Relaxed structures from a DFT study of an O vacancy near the interface of orthorhombic Hf0.5Zr0.5O2(100) on amorphous Al2O3

They can include metastable forms and reference structures, such as a clean host or a free molecule. Learned potentials proposed many of the starting structures, and made any amorphous part.

A periodic cell (Al108Hf50O361Zr50), relaxed in HSE06:
569
Lattice="11.3553 11.343 0 -11.2586 11.343 0 0 0 24.4208" pbc="T T T"
O -7.688 8.176 0.115
O 3.613 8.171 0.118
O -3.776 8.676 0.102
O 7.536 8.669 0.104
O -6.824 10.776 0.091
O 4.482 10.774 0.096
O -5.05 12.938 0.103
O 6.253 12.942 0.096
O -4.147 15.308 0.066
O 7.159 15.31 0.057
O 1.38 3.392 0.168
O -2.678 6.105 0.168
O 1.439 14.737 0.177
O -6.558 15.833 0.232
O 4.749 15.838 0.23
O -2.628 17.446 0.174
O -1.235 10.071 0.388
O 10.075 10.072 0.39
O -0.171 6.458 0.513
O -9.498 10.991 0.517
O 1.808 10.991 0.511
O -2.296 13.526 0.476
O 9.022 13.528 0.487
O -0.122 17.802 0.517
Zr -4.898 11.11 0.947
Zr 6.41 11.115 0.948
Zr -2.438 4.25 1.149
Zr 4.146 6.381 1.056
Zr -9.347 12.983 1.134
Zr 1.961 12.98 1.137
Zr 4.194 17.728 1.054
Zr -0.206 8.311 1.227
Zr -2.39 15.594 1.153
Zr -0.157 19.657 1.229
Hf 1.076 5.065 1.418
Hf 1.126 16.41 1.42
Hf -3.752 7.214 1.502
Hf -8.061 9.733 1.46
Hf 3.246 9.732 1.461
Hf -1.394 11.962 1.549
Hf 9.917 11.961 1.549
Hf -5.72 14.385 1.468
Hf 5.588 14.389 1.464
Hf -3.704 18.555 1.506
O -7.481 13.172 1.803
O 3.827 13.175 1.804
O -3.154 10.962 1.959
O 8.155 10.962 1.957
O -0.659 4.052 2.076
O 1.534 8.615 2.072
O -0.61 15.393 2.077
O 1.585 19.955 2.073
O -5.379 6.19 2.235
O 5.926 6.188 2.24
O -1.858 7.928 2.416
O -1.808 19.269 2.419
O 0.416 1.146 2.487
O 2.796 5.649 2.522
O -6.222 10.221 2.462
O 5.085 10.221 2.463
O 0.46 12.49 2.486
O 2.846 16.993 2.521
O -3.953 14.76 2.568
O 7.355 14.762 2.561
O -7.452 8.008 2.735
O 3.853 8.008 2.734
O -5.207 12.566 2.712
O 6.101 12.568 2.704
O 1.625 3.407 2.789
O -2.94 5.674 2.794
O 1.672 14.752 2.792
O -2.893 17.015 2.798
O -0.758 10.301 2.872
O -0.705 21.639 2.871
O 0.381 6.421 3.091
O -4.206 8.554 3.096
O 7.101 8.554 3.095
O -8.658 10.954 3.114
O 2.646 10.961 3.107
O 0.431 17.761 3.095
O -1.865 13.127 3.203
O 9.446 13.125 3.204
O -6.378 15.3 3.215
O 4.93 15.303 3.212
Zr -2.513 9.658 3.707
Zr 8.795 9.658 3.705
Zr -6.912 11.98 3.727
Zr 4.395 11.983 3.723
Zr -0.159 2.894 3.778
Zr 2.112 7.433 3.787
Zr -0.112 14.238 3.779
Zr 2.162 18.776 3.787
Zr -4.715 5.134 3.86
Zr -4.668 16.475 3.864
Hf 3.074 4.089 4.116
Hf -1.42 6.372 4.075
Hf -5.976 8.653 4.087
Hf 5.33 8.653 4.085
Hf -10.502 10.898 4.099
Hf 0.803 10.901 4.098
Hf -3.699 13.19 4.08
Hf 7.61 13.191 4.073
Hf 3.123 15.433 4.115
Hf -1.372 17.715 4.077
O -3.568 11.123 4.632
O 7.737 11.124 4.623
O -8.063 13.372 4.63
O 3.243 13.374 4.628
O -1.283 4.346 4.665
O -5.847 6.623 4.705
O 5.46 6.622 4.708
O 0.96 8.868 4.651
O -1.237 15.687 4.669
O 1.011 20.209 4.653
O 0.16 1.287 5.12
O 2.421 5.832 5.123
O -2.081 8.107 5.085
O -6.607 10.394 5.115
O 4.698 10.395 5.108
O 0.203 12.631 5.121
O 2.469 17.176 5.123
O -2.034 19.449 5.085
O -4.316 14.883 5.187
O 6.994 14.884 5.178
O 1.325 3.55 5.412
O -3.201 5.834 5.379
O -7.74 8.127 5.384
O 3.565 8.127 5.38
O -0.916 10.373 5.447
O -5.44 12.642 5.381
O 5.866 12.644 5.371
O 1.371 14.895 5.413
O -3.153 17.175 5.381
O -0.866 21.715 5.441
O -0.167 6.581 5.806
O -4.667 8.868 5.796
O 6.638 8.867 5.79
O -9.202 11.098 5.828
O 2.103 11.101 5.82
O -2.404 13.382 5.823
O 8.905 13.383 5.817
O -6.903 15.648 5.84
O 4.407 15.654 5.836
O -0.119 17.925 5.808
Zr -2.553 4.088 6.41
Zr 4.233 6.369 6.408
Zr -0.292 8.634 6.405
Zr -4.79 10.902 6.393
Zr 6.517 10.904 6.385
Zr -9.3 13.132 6.406
Zr 2.004 13.132 6.404
Zr -2.508 15.431 6.414
Zr 4.284 17.711 6.408
Zr -0.244 19.978 6.404
Hf 0.968 5.149 6.726
Hf -3.537 7.426 6.713
Hf -8.043 9.701 6.743
Hf 3.262 9.704 6.737
Hf -1.277 11.962 6.727
Hf 10.034 11.963 6.719
Hf -5.761 14.221 6.749
Hf 5.549 14.223 6.74
Hf 1.016 16.492 6.726
Hf -3.491 18.769 6.711
O -0.722 3.998 7.305
O -5.222 6.277 7.257
O 6.083 6.272 7.259
O 1.538 8.601 7.303
O -2.988 10.835 7.319
O 8.323 10.834 7.297
O -7.473 13.07 7.307
O 3.832 13.082 7.298
O -0.677 15.345 7.308
O 1.586 19.944 7.306
O 0.462 1.119 7.725
O 2.738 5.673 7.709
O 0.505 12.467 7.728
O 7.316 14.764 7.748
O 2.784 17.019 7.706
O -1.775 7.96 7.76
O -6.252 10.211 7.793
O 5.053 10.216 7.777
O -3.992 14.762 7.762
O -1.726 19.299 7.757
O -2.851 5.681 7.987
O -7.405 7.963 8.007
O 3.903 7.963 7.998
O -0.657 10.21 8.04
O -5.113 12.502 8.046
O 6.193 12.507 8.032
O -2.807 17.022 7.991
O -0.608 21.553 8.034
O 1.613 3.398 8.06
O 1.661 14.744 8.056
O 0.391 6.307 8.448
O 7.179 8.529 8.44
O -4.128 8.527 8.451
O -8.609 10.818 8.498
O 2.692 10.831 8.481
O -1.849 13.126 8.482
O 9.462 13.118 8.475
O -6.35 15.334 8.491
O 4.96 15.338 8.485
O 0.437 17.646 8.456
Zr -0.193 2.866 9.049
Zr -4.667 5.159 9.011
Zr 2.133 7.389 9.008
Zr 4.444 11.934 9.04
Zr -0.146 14.215 9.048
Zr -4.623 16.503 9.014
Zr 2.177 18.731 9.011
Zr -2.448 9.711 9.086
Zr 8.853 9.718 9.073
Zr -6.862 11.924 9.05
Hf -10.473 10.814 9.298
Hf 0.837 10.822 9.301
Hf 3.108 4.005 9.371
Hf -1.411 6.388 9.355
Hf -5.91 8.573 9.406
Hf 5.398 8.589 9.396
Hf -3.643 13.194 9.426
Hf 7.665 13.183 9.415
Hf 3.158 15.354 9.362
Hf -1.369 17.739 9.355
O -5.915 6.537 9.832
O 5.396 6.543 9.831
O 0.962 8.819 9.93
O 7.703 11.153 9.938
O -8.046 13.314 9.945
O 3.259 13.325 9.94
O 0.993 20.155 9.931
O -1.226 4.366 9.992
O -3.572 11.173 9.983
O -1.176 15.715 10.004
O 2.462 5.739 10.243
O 2.516 17.082 10.239
O 0.219 1.197 10.29
O 0.249 12.544 10.296
O 7.109 14.935 10.325
O -1.988 8.113 10.415
O -4.225 14.935 10.352
O -1.955 19.466 10.415
O -3.225 5.884 10.547
O -6.547 10.332 10.51
O 4.741 10.349 10.464
O -3.182 17.228 10.55
O -0.98 10.431 10.637
O 10.316 10.44 10.635
O 1.324 3.488 10.729
O -7.769 8.063 10.666
O 3.553 8.07 10.655
O -5.507 12.689 10.722
O 5.789 12.705 10.721
O 1.361 14.836 10.717
O -4.508 8.897 11.006
O 6.767 8.877 11.008
O -0.157 6.614 11.178
O -9.181 10.927 11.194
O 2.13 10.954 11.178
O -2.36 13.37 11.171
O 8.957 13.36 11.155
O -6.887 15.582 11.23
O 4.423 15.578 11.236
O -0.137 17.962 11.188
Zr -9.38 12.903 11.528
Zr 1.922 12.922 11.52
Zr -2.674 4.149 11.649
Zr 4.126 6.29 11.622
Zr 4.154 17.622 11.639
Zr -0.224 8.753 11.656
Zr -4.779 10.859 11.701
Zr 6.498 10.869 11.709
Zr -2.629 15.507 11.659
Zr -0.201 20.103 11.652
Hf 0.833 5.068 11.901
Hf 0.842 16.4 11.897
Hf -3.425 7.411 11.959
Hf -3.392 18.764 11.959
Hf -7.911 9.54 12.117
Hf 3.431 9.579 12.074
Hf -1.238 11.952 12.176
Hf 10.055 11.955 12.185
Hf -5.923 14.077 12.223
Hf 5.35 14.061 12.237
O -5.402 6.846 12.339
O 5.924 6.765 12.369
O -0.837 4.138 12.646
O 2.397 5.949 12.742
O -2.856 10.675 12.711
O 8.436 10.703 12.722
O -0.81 15.465 12.665
O 2.399 17.278 12.729
O 1.506 8.528 12.82
O -7.839 13.323 12.759
O 3.441 13.324 12.779
O 1.552 19.882 12.792
O 0.391 1.649 12.928
O 0.44 12.992 12.925
O -4.15 14.73 12.977
O 7.14 14.69 12.953
O -2.999 5.692 13.093
O -1.626 8.078 13.119
O -0.164 10.359 13.109
O -2.929 17.059 13.114
O -1.612 19.445 13.133
O -0.137 21.698 13.111
O -6.096 9.792 13.188
O 6.099 12.206 13.228
O -5.142 12.253 13.212
O -7.491 7.708 13.433
O 3.871 7.773 13.412
O -3.912 8.242 13.834
O 7.327 8.316 13.792
O -1.875 1.987 13.9
Al -0.337 2.995 13.937
O 1.378 3.886 13.91
Al 5.638 7.698 13.938
Al -5.677 7.801 13.891
O -8.434 10.438 13.904
O 2.929 10.416 13.906
O -1.819 13.302 13.91
O 1.406 15.231 13.907
Al 2.137 7.184 14.049
Al -0.288 14.321 13.952
Al 2.156 18.509 14.049
Al -2.629 9.497 14.077
Al 8.651 9.521 14.082
Al 2.89 2.894 14.189
Al 1.231 9.905 14.188
Al 2.915 14.247 14.204
O -6.84 15.122 14.153
O 4.444 15.134 14.155
Al 1.25 21.256 14.195
Al -3.329 14.049 14.361
Al 7.96 14.058 14.36
O 0.329 6.384 14.471
O 0.346 17.722 14.473
Al -3.63 5.739 14.741
Al -1.125 7.348 14.729
Al -1.096 18.707 14.736
O 5.945 6.047 14.827
O -5.383 6.076 14.789
Al -4.857 11.658 14.839
Al -3.554 17.037 14.759
Al 6.414 11.64 14.859
Al -7.092 9.941 15.009
Al 4.172 9.923 15.105
Al 4.475 5.141 15.225
Al 4.514 16.517 15.205
O 1.633 8.427 15.306
O -3.53 10.532 15.26
O 7.767 10.542 15.289
O 1.632 19.769 15.291
O -3.223 4.132 15.406
Al 0.975 4.974 15.401
O 2.778 5.823 15.356
O -1.258 9.043 15.387
O -3.136 15.451 15.431
Al 1.006 16.314 15.407
O 2.799 17.164 15.354
O -1.233 20.401 15.402
O -6.034 8.519 15.494
O 5.27 8.51 15.501
O -4.248 13.136 15.494
O 7.04 13.129 15.485
O -8.923 13.439 15.549
O -0.499 3.884 15.579
O -10.532 10.971 15.639
O 0.797 10.962 15.637
O 2.335 13.46 15.563
O -0.446 15.2 15.601
O -2.381 6.589 15.726
O -2.359 17.959 15.73
O -6.242 11.315 15.805
O 5.041 11.315 15.854
O -8.064 9.93 16.53
Al -9.597 12.235 16.509
Al 1.673 12.256 16.533
Al -1.941 3.993 16.643
O 3.224 9.928 16.609
Al -0.289 9.959 16.578
Al -0.246 21.304 16.587
Al -1.87 15.288 16.688
O 4.441 4.877 16.975
Al -5.191 8.141 17.002
Al 6.125 8.146 17.026
Al 2.198 8.62 16.985
Al -3.1 10.287 16.954
Al 8.21 10.301 16.979
O 4.485 16.24 16.958
Al 2.256 19.982 16.951
O 1.171 5.234 17.224
Al -3.926 13.32 17.189
Al 7.376 13.327 17.18
O 1.21 16.582 17.226
O -2.227 2.327 17.255
O -3.453 8.614 17.324
O 7.858 8.625 17.346
O -2.179 13.639 17.322
O -4.662 6.452 17.427
O -1.5 10.875 17.429
O 9.816 10.903 17.449
O -4.612 17.798 17.448
Al 2.922 5.652 17.499
Al -6.964 10.996 17.494
Al 4.324 11.019 17.538
Al 2.964 17.009 17.486
O 0.474 1.384 17.749
Al -2.755 6.87 17.67
O -3.97 11.623 17.741
Al -2.699 18.216 17.675
O 3.093 7.369 17.795
O 0.698 9.154 17.815
O 7.356 11.642 17.774
O 0.481 12.689 17.786
O 3.139 18.729 17.775
O 0.763 20.513 17.811
O -5.957 9.419 17.933
O 5.351 9.421 17.947
O -8.47 11.971 17.857
O 2.827 12.013 17.866
O -4.806 14.564 17.882
O 6.494 14.566 17.877
Al -5.318 16.194 17.925
Al 5.983 16.197 17.909
O -2.324 5.071 17.983
O -2.252 16.417 17.989
Al -1.193 1.209 18.183
O -0.986 7.137 18.27
Al -1.185 12.484 18.287
O -0.934 18.502 18.261
Al 0.212 5.843 18.599
Al 0.256 17.205 18.596
O -6.202 11.647 19.006
O 5.102 11.652 19.025
Al -9.623 12.416 19.174
Al 1.676 12.434 19.191
O 3.096 5.333 19.317
Al 0.029 8.326 19.311
O 3.152 16.693 19.307
Al 0.09 19.686 19.31
O 1.206 6.993 19.494
Al 6.931 11.45 19.485
Al -4.376 11.457 19.453
O 1.261 18.35 19.484
Al -6.303 9.22 19.62
Al 4.994 9.207 19.629
O -3.329 6.799 19.724
O -5.407 16.271 19.688
O 5.903 16.278 19.675
O -3.276 18.141 19.731
O -1.135 2.09 19.761
O 1.664 2.829 19.754
O -0.464 4.714 19.769
Al 3.05 7.234 19.777
O -8.081 9.202 19.848
O -1.057 13.481 19.803
O 1.72 14.192 19.756
O -0.405 16.094 19.789
Al 3.102 18.591 19.764
O -6.313 7.481 19.87
O 4.988 7.469 19.881
O 3.216 9.193 19.85
O -2.44 11.541 19.944
Al -2.272 5.131 19.954
O -10.788 11.178 19.984
O 0.524 11.182 19.998
Al -2.216 16.486 19.967
O -1.487 8.9 20.142
O 8.785 11.498 20.07
O -1.428 20.243 20.149
O -3.193 3.693 20.317
Al 3.04 3.868 20.258
Al -5.002 6.455 20.346
O -6.816 14.169 20.348
O 4.487 14.182 20.349
O -3.147 15.054 20.323
Al 3.095 15.231 20.253
Al 0.063 3.178 20.406
Al 6.307 6.449 20.353
O -4.886 10.031 20.36
O 6.395 10.019 20.373
Al -6.834 12.415 20.448
O -4.435 12.969 20.364
O 6.837 12.978 20.375
Al 0.135 14.563 20.429
O -8.509 11.879 20.51
O 2.8 11.884 20.518
Al 4.479 12.427 20.464
Al -4.988 14.716 20.497
Al 6.315 14.724 20.487
Al -2.655 13.338 20.638
Al 8.628 13.305 20.643
Al -1.057 10.582 20.667
Al 10.233 10.593 20.67
Al -9.257 10.234 20.752
Al 2.05 10.235 20.754
O 0.812 8.938 20.976
O 0.873 20.278 20.978
Al -2.406 7.69 21.149
Al -2.353 19.039 21.155
O -1.986 5.987 21.564
O -1.94 17.336 21.579
O 3.029 7.167 21.813
O 3.084 18.516 21.81
O 2.495 4.287 21.944
O 2.554 15.643 21.944
O -3.568 8.709 22.037
O 7.738 8.707 22.041
O -6.271 11.64 21.966
O 5.036 11.641 21.981
O 0.194 2.749 22.118
O -4.891 6.259 22.083
Al -4.998 10.304 22.113
Al 6.306 10.298 22.123
O 0.264 14.113 22.136
O -4.843 17.594 22.09
O -5.02 14.856 22.304
O 6.276 14.873 22.295
O 0.464 6.351 22.449
Al 0.265 8.108 22.415
O -8.529 10.094 22.422
O 2.779 10.088 22.423
O -1.037 10.564 22.417
O 10.29 10.559 22.422
O -2.519 13.404 22.405
O 8.773 13.408 22.41
Al 0.314 19.46 22.416
O 0.514 17.702 22.451
O -6.014 8.894 22.554
O 5.292 8.886 22.566
Al 2.122 5.896 22.653
Al 2.173 17.251 22.652
Al 3.59 8.546 22.811
Al -7.716 8.553 22.807
Al 1.768 2.972 22.918
O -1.447 7.981 22.898
Al 1.838 14.329 22.928
O -1.396 19.328 22.907
Al -4.718 7.783 23.113
Al 6.592 7.777 23.118
Al -7.63 11.481 23.112
Al 3.673 11.477 23.117
Al -1.251 5.997 23.295
Al -1.199 17.344 23.303
Al -1.135 2.467 23.425
Al -2.471 9.576 23.41
Al 8.839 9.575 23.415
O -3.891 10.866 23.396
O 7.415 10.861 23.405
O -8.542 12.941 23.39
O 2.772 12.944 23.397
Al -3.948 13.837 23.419
Al -1.075 13.815 23.423
Al 7.335 13.847 23.401
Al -5.202 16.321 23.418
Al 6.103 16.331 23.415
O -1.273 4.223 23.782
O 0.801 8.939 23.835
Al 0.23 10.676 23.826
O -1.224 15.567 23.787
O 0.856 20.281 23.841
Al 0.284 22.018 23.827
O -0.177 1.092 24.235
O -0.131 12.436 24.236
O -5.385 6.688 24.338
O 5.923 6.683 24.343
O 2.424 5.825 24.378
O 2.472 17.174 24.379
